Relaxed crystal structures

RbAuSe3 (C2/c), relaxed in r2SCAN+rVV10:
{"group": "C2/c", "cell": {"a": 6.577, "b": 12.348, "c": 7.556, "beta": 105.26}, "sites": [["Rb", "4e", 0, 0.1604, 0.25], ["Au", "4e", 0, 0.4356, 0.25], ["Se", "4e", 0, 0.8023, 0.25], ["Se", "8f", 0.2427, 0.4217, 0.0591]]}

Rb3VSe4 (I-43m), relaxed in r2SCAN:
{"group": "I-43m", "cell": {"a": 8.248}, "sites": [["V", "2a", 0, 0, 0], ["Rb", "6b", 0, 0.5, 0.5], ["Se", "8c", 0.1604, 0.1604, 0.1604]]}

Rb3VTeSe3 (Pnma), relaxed in r2SCAN+rVV10:
{"group": "Pnma", "cell": {"a": 9.955, "b": 11.274, "c": 9.999}, "sites": [["Rb", "8d", 0.053, 0.0443, 0.2128], ["Rb", "4c", 0.3734, 0.25, 0.9244], ["V", "4c", 0.2791, 0.25, 0.4798], ["Te", "4c", 0.5119, 0.25, 0.5793], ["Se", "4c", 0.2997, 0.25, 0.2538], ["Se", "8d", 0.1707, 0.0828, 0.5453]]}

Rb3VOSe3 (Pnma), relaxed in r2SCAN+rVV10:
{"group": "Pnma", "cell": {"a": 9.606, "b": 10.805, "c": 9.313}, "sites": [["Rb", "8d", 0.0393, 0.052, 0.2071], ["Rb", "4c", 0.3643, 0.25, 0.938], ["V", "4c", 0.2951, 0.25, 0.4716], ["Se", "4c", 0.5093, 0.25, 0.5838], ["O", "4c", 0.3181, 0.25, 0.2965], ["Se", "8d", 0.179, 0.073, 0.5383]]}

Rb3VSe3S (Pnma), relaxed in r2SCAN+rVV10:
{"group": "Pnma", "cell": {"a": 9.72, "b": 11.052, "c": 9.581}, "sites": [["Rb", "8d", 0.048, 0.0467, 0.2067], ["Rb", "4c", 0.3559, 0.25, 0.9146], ["V", "4c", 0.2827, 0.25, 0.4788], ["Se", "4c", 0.4989, 0.25, 0.5743], ["S", "4c", 0.2972, 0.25, 0.2564], ["Se", "8d", 0.1698, 0.0801, 0.5481]]}

Rb2KVSe3S (Pnma), relaxed in r2SCAN+rVV10:
{"group": "Pnma", "cell": {"a": 9.494, "b": 11.239, "c": 9.428}, "sites": [["Rb", "8d", 0.0494, 0.0461, 0.2037], ["K", "4c", 0.3624, 0.25, 0.9178], ["V", "4c", 0.2834, 0.25, 0.4788], ["Se", "4c", 0.5028, 0.25, 0.5804], ["S", "4c", 0.3008, 0.25, 0.2526], ["Se", "8d", 0.1663, 0.0832, 0.5473]]}

CsRb2VSe3S (Pnma), relaxed in r2SCAN+rVV10:
{"group": "Pnma", "cell": {"a": 9.943, "b": 10.953, "c": 9.763}, "sites": [["Rb", "8d", 0.0462, 0.0473, 0.2098], ["Cs", "4c", 0.3511, 0.25, 0.9101], ["V", "4c", 0.2822, 0.25, 0.4783], ["Se", "4c", 0.4956, 0.25, 0.5663], ["S", "4c", 0.2928, 0.25, 0.26], ["Se", "8d", 0.1734, 0.0788, 0.5496]]}

RbBaVSe4 (Pnma), relaxed in r2SCAN:
{"group": "Pnma", "cell": {"a": 9.716, "b": 7.097, "c": 12.705}, "sites": [["Rb", "4c", 0.6375, 0.25, 0.404], ["Ba", "4c", 0.9753, 0.25, 0.6675], ["V", "4c", 0.2334, 0.25, 0.421], ["Se", "4c", 0.999, 0.25, 0.4052], ["Se", "4c", 0.3, 0.25, 0.5927], ["Se", "8d", 0.3217, 0.9943, 0.3407]]}

RbK2VSe3S (Pnma), relaxed in r2SCAN+rVV10:
{"group": "Pnma", "cell": {"a": 9.609, "b": 10.612, "c": 9.431}, "sites": [["K", "8d", 0.0501, 0.0503, 0.2084], ["Rb", "4c", 0.3571, 0.25, 0.911], ["V", "4c", 0.2852, 0.25, 0.4793], ["Se", "4c", 0.5047, 0.25, 0.573], ["S", "4c", 0.2992, 0.25, 0.2535], ["Se", "8d", 0.1716, 0.0733, 0.5511]]}

CsRb2VSe3S (Pnma), relaxed in r2SCAN+rVV10:
{"group": "Pnma", "cell": {"a": 9.826, "b": 11.039, "c": 9.791}, "sites": [["Rb", "8d", 0.0419, 0.041, 0.2039], ["Cs", "4c", 0.3433, 0.25, 0.8964], ["V", "4c", 0.2829, 0.25, 0.4797], ["S", "4c", 0.4869, 0.25, 0.5595], ["Se", "4c", 0.2916, 0.25, 0.2481], ["Se", "8d", 0.1722, 0.0799, 0.5494]]}

CsRb2VSe3S (Cmc21), relaxed in r2SCAN+rVV10:
{"group": "Cmc2_1", "cell": {"a": 10.851, "b": 12.349, "c": 8.205}, "sites": [["Rb", "8b", 0.2046, 0.5507, 0.988], ["Cs", "4a", 0, 0.1821, 0.5036], ["V", "4a", 0, 0.2703, -0.0012], ["S", "4a", 0, 0.388, 0.1918], ["Se", "4a", 0, 0.0979, 0.0992], ["Se", "8b", 0.1722, 0.2922, 0.8423]]}
